Relaxed structures from a DFT study of Ta(NMe2)5 adsorbed on chlorinated rutile TiO2(110), with 2.6 terminal Cl and 2.6 bridging Cl per nm²

They can include metastable forms and reference structures, such as a clean host or a free molecule. Learned potentials proposed many of the starting structures, and made any amorphous part.

A slab (C10Cl6H42N5O75TaTi36, net moment 1 μB), relaxed in r2SCAN+rVV10 with the first 54 atoms held:
175
Lattice="10.9719 0 0 3.3121 10.4601 0 0 0 35" pbc="T T F"
H 0.694 0.504 5
H 3.074 2.247 5
H 5.455 3.991 5
H 7.835 5.734 5
H 10.216 7.477 5
H 12.597 9.221 5
H 6.2 1.511 5.433
O 2.484 1.582 5.391
O 4.865 3.325 5.391
H 8.581 3.255 5.433
H 10.962 4.998 5.433
O 7.245 5.068 5.391
H 2.371 6.741 5.433
O 9.626 6.812 5.391
H 4.751 8.485 5.433
O 12.007 8.555 5.391
H 7.132 10.228 5.433
O 3.415 10.299 5.391
O 6.676 0.872 6.001
O 9.057 2.615 6.001
O 11.438 4.358 6.001
O 2.846 6.102 6.001
O 5.227 7.845 6.001
O 7.608 9.588 6.001
Ti 0 0 7.27
Ti 5.486 0 7.27
O 9.032 0.152 7.27
O 4.321 1.591 7.27
Ti 2.381 1.743 7.27
Ti 7.867 1.743 7.27
O 11.413 1.895 7.27
O 6.701 3.335 7.27
Ti 4.761 3.487 7.27
Ti 10.247 3.487 7.27
O 2.821 3.639 7.27
O 9.082 5.078 7.27
Ti 1.656 5.23 7.27
Ti 7.142 5.23 7.27
O 5.202 5.382 7.27
O 11.463 6.821 7.27
Ti 4.037 6.973 7.27
Ti 9.523 6.973 7.27
O 7.583 7.125 7.27
O 2.871 8.565 7.27
Ti 6.417 8.717 7.27
Ti 11.903 8.717 7.27
O 9.963 8.869 7.27
O 5.252 10.308 7.27
O 6.676 0.872 8.538
O 9.057 2.615 8.538
O 11.438 4.358 8.538
O 2.846 6.102 8.538
O 5.227 7.845 8.538
O 7.608 9.588 8.538
O 0.035 0.004 9.281
O 2.42 1.745 9.319
O 4.759 3.452 9.314
O 7.164 5.217 9.295
O 9.544 6.97 9.306
O 11.902 8.697 9.291
Ti 13.11 9.578 10.361
O 8.629 0.709 10.527
Ti 1.294 0.924 10.494
Ti 6.693 0.85 10.538
O 10.999 2.451 10.539
Ti 9.068 2.617 10.522
O 2.42 4.204 10.547
Ti 5.905 4.309 10.451
O 9.503 4.491 10.546
O 4.801 5.947 10.53
Ti 2.857 6.099 10.526
Ti 8.355 6.104 10.486
O 11.895 6.249 10.537
O 7.181 7.686 10.539
O 3.299 7.994 10.531
O 9.565 9.435 10.549
Ti 7.611 9.584 10.501
O 5.688 9.73 10.549
O 4.764 1.007 10.583
O 7.136 2.751 10.551
Ti 11.466 4.341 10.557
Ti 5.235 7.832 10.635
Ti 10.671 7.78 10.599
Ti 3.601 2.618 10.737
O 7.159 5.223 11.789
O 9.538 6.963 11.842
O 11.928 8.732 11.814
O 14.274 10.434 11.787
O 2.383 1.718 11.863
O 4.801 3.501 11.856
O 11.466 4.359 12.485
O 2.863 6.11 12.495
O 7.61 9.557 12.515
O 6.722 0.867 12.585
O 9.064 2.583 12.566
O 5.228 7.838 12.555
Ti 3.331 10.45 13.55
Ti 7.157 5.226 13.556
Ti 11.896 8.736 13.604
Ti 7.887 1.753 13.682
O 11.412 1.856 13.819
Ti 10.405 3.566 13.817
O 9.082 5.064 13.814
O 5.258 5.395 13.81
Ti 3.934 6.899 13.804
Ti 6.482 8.727 13.813
O 5.22 10.267 13.831
O 9.061 0.141 13.902
O 4.339 1.597 13.879
O 6.748 3.349 13.861
O 2.855 3.593 13.867
Ti 1.697 5.226 13.925
O 11.49 6.867 13.865
O 7.591 7.08 13.864
O 2.859 8.584 13.902
O 9.996 8.858 13.875
Ti 8.69 10.383 13.868
Ti 2.386 1.716 14.02
Ti 4.783 3.51 14.013
Ti 9.559 6.934 13.985
O 11.475 4.37 14.999
O 2.868 6.077 15.017
O 7.592 9.56 15.004
Cl 6.655 0.835 15.646
Cl 9.131 2.657 15.659
Cl 5.244 7.815 15.691
H 11.885 9.2 16.136
Cl 2.234 1.592 16.255
Cl 4.872 3.706 16.25
Cl 9.558 6.83 16.258
H 12.551 7.59 16.558
H 13.505 9.064 16.834
C 12.494 8.632 16.869
H 1.868 4.758 16.956
H 9.454 9.381 17.45
H 11.183 4.667 17.593
H 3.357 6.355 17.673
H 8.033 0.321 17.864
C 12.228 4.81 17.861
H 7.82 8.895 17.887
N 11.908 8.758 18.181
C 8.759 9.309 18.281
H 8.629 4.627 18.424
H 1.585 3.967 18.489
N 12.436 6.061 18.541
C 11.871 10.157 18.594
H 9.58 0.093 18.688
C 2.876 6.343 18.662
H 8.117 6.292 18.728
H 8.542 10.32 18.652
H 3.052 7.302 19.147
C 8.57 5.416 19.187
H 3.375 5.552 19.24
N 9.303 8.475 19.336
Ta 11 7.392 19.368
H 11.367 10.265 19.556
H 10.474 3.693 19.684
N 9.883 5.734 19.721
H 7.912 5.047 19.986
H 7.383 8.053 20.121
C 10.446 4.557 20.361
C 8.37 8.412 20.447
H 13.304 8.975 20.507
H 11.461 4.747 20.714
H 8.224 9.409 20.883
H 9.828 4.27 21.224
H 8.726 7.743 21.231
N 11.77 7.69 21.168
C 12.895 8.571 21.431
H 2.722 8.027 21.951
H 12.595 9.412 22.07
H 10.382 6.508 22.215
C 11.216 7.179 22.409
H 11.981 6.628 22.972
H 10.863 8 23.047
